Relaxed structures from a DFT study of gaseous HfF4(NMe3); name: tetrafluoro(trimethylamine)hafnium

They can include metastable forms and fragments. An ion may have rearranged or come apart. Learned potentials proposed many of the starting structures.

The neutral form of HfF4(NMe3) (3 C, 4 F, 9 H, 1 Hf and 1 N atoms, singlet), relaxed in ωB97X-D3(BJ):
18
pbc="F F F"
Hf 1.882 -0.294 -0.783
F 1.33 1.183 -1.897
F 2.384 0.092 1.041
F 3.642 -0.565 -1.514
F 1.137 -2.034 -1.166
C -0.408 1.422 0.666
N -0.318 0.05 0.132
C -0.544 -0.927 1.214
C -1.319 -0.141 -0.934
H 0.353 1.559 1.447
H -1.407 1.607 1.098
H -0.226 2.14 -0.145
H -0.46 -1.944 0.809
H 0.213 -0.785 1.996
H -1.549 -0.794 1.654
H -1.133 0.58 -1.742
H -1.236 -1.16 -1.334
H -2.34 0.012 -0.541

The cation of HfF4(NMe3) (3 C, 4 F, 9 H, 1 Hf and 1 N atoms, charge +1, doublet), relaxed in ωB97X-D3(BJ):
18
pbc="F F F"
Hf -2.8 -0.796 -1.115
F -3.179 -0.808 -2.966
F -1.201 -1.794 -0.738
F -4.23 -1.394 -0.034
F -2.202 0.938 -0.551
C 1.015 1.622 -0.188
N 1.063 0.301 0.393
C 0.313 0.043 1.602
C 1.832 -0.77 -0.193
H -0.019 1.808 -0.536
H 1.238 2.365 0.596
H 1.725 1.706 -1.018
H 0.001 -1.01 1.626
H -0.551 0.719 1.656
H 0.976 0.239 2.466
H 1.121 -1.477 -0.664
H 2.532 -0.38 -0.94
H 2.364 -1.313 0.604

The anion of HfF4(NMe3) (3 C, 4 F, 9 H, 1 Hf and 1 N atoms, charge -1, doublet), relaxed in ωB97X-D3(BJ):
18
pbc="F F F"
Hf 2.255 -0.229 -0.278
F 2.162 1.723 -0.655
F 2.127 0.158 1.676
F 1.822 -0.552 -2.19
F 1.827 -2.142 0.075
C -0.556 1.392 0.501
N -0.297 0.029 0.035
C -0.726 -0.942 1.043
C -0.958 -0.222 -1.244
H 0.011 1.566 1.426
H -1.639 1.547 0.692
H -0.203 2.11 -0.25
H -0.494 -1.957 0.694
H -0.163 -0.767 1.97
H -1.815 -0.85 1.243
H -0.588 0.49 -1.994
H -0.705 -1.232 -1.594
H -2.061 -0.125 -1.15

The neutral form of HfF3(NMe3) (3 C, 3 F, 9 H, 1 Hf and 1 N atoms, doublet), relaxed in ωB97X-D3(BJ):
17
pbc="F F F"
Hf 1.569 -0.521 1.397
F 2.029 -1.743 -0.047
F 3.182 -0.228 2.408
F 0.086 -0.345 2.648
C -1.048 -1.05 -0.212
N -0.139 0.112 -0.158
C -0.87 1.303 0.312
C 0.43 0.37 -1.494
H -1.884 -0.864 -0.909
H -0.488 -1.933 -0.552
H -1.455 -1.239 0.792
H -1.682 1.563 -0.391
H -0.174 2.152 0.384
H -1.291 1.106 1.306
H 1.133 1.214 -1.433
H -0.37 0.621 -2.214
H 0.973 -0.518 -1.839

The cation of HfF3(NMe3) (3 C, 3 F, 9 H, 1 Hf and 1 N atoms, charge +1, singlet), relaxed in ωB97X-D3(BJ):
17
pbc="F F F"
Hf 1.375 -0.618 1.305
F 2.07 -2.159 0.472
F 2.539 0.862 1.387
F 0.338 -0.924 2.847
C -1.145 -1.028 -0.297
N -0.138 0.059 -0.134
C -0.767 1.29 0.426
C 0.548 0.35 -1.426
H -1.924 -0.711 -1.008
H -0.653 -1.932 -0.686
H -1.614 -1.246 0.674
H -1.535 1.665 -0.267
H 0.001 2.066 0.563
H -1.24 1.056 1.391
H 1.306 1.133 -1.274
H -0.186 0.704 -2.167
H 1.025 -0.565 -1.805

The anion of HfF3(NMe3) (3 C, 3 F, 9 H, 1 Hf and 1 N atoms, charge -1, singlet), relaxed in ωB97X-D3(BJ):
17
pbc="F F F"
Hf 1.686 -0.494 1.465
F 2.254 -1.393 -0.212
F 3.131 -0.877 2.715
F 0.204 0.127 2.635
C -1.061 -1.047 -0.146
N -0.175 0.117 -0.192
C -0.885 1.323 0.239
C 0.354 0.309 -1.543
H -1.928 -0.922 -0.828
H -0.495 -1.945 -0.436
H -1.423 -1.187 0.883
H -1.715 1.563 -0.459
H -0.175 2.164 0.27
H -1.275 1.176 1.254
H 1.081 1.135 -1.528
H -0.463 0.547 -2.256
H 0.884 -0.597 -1.862
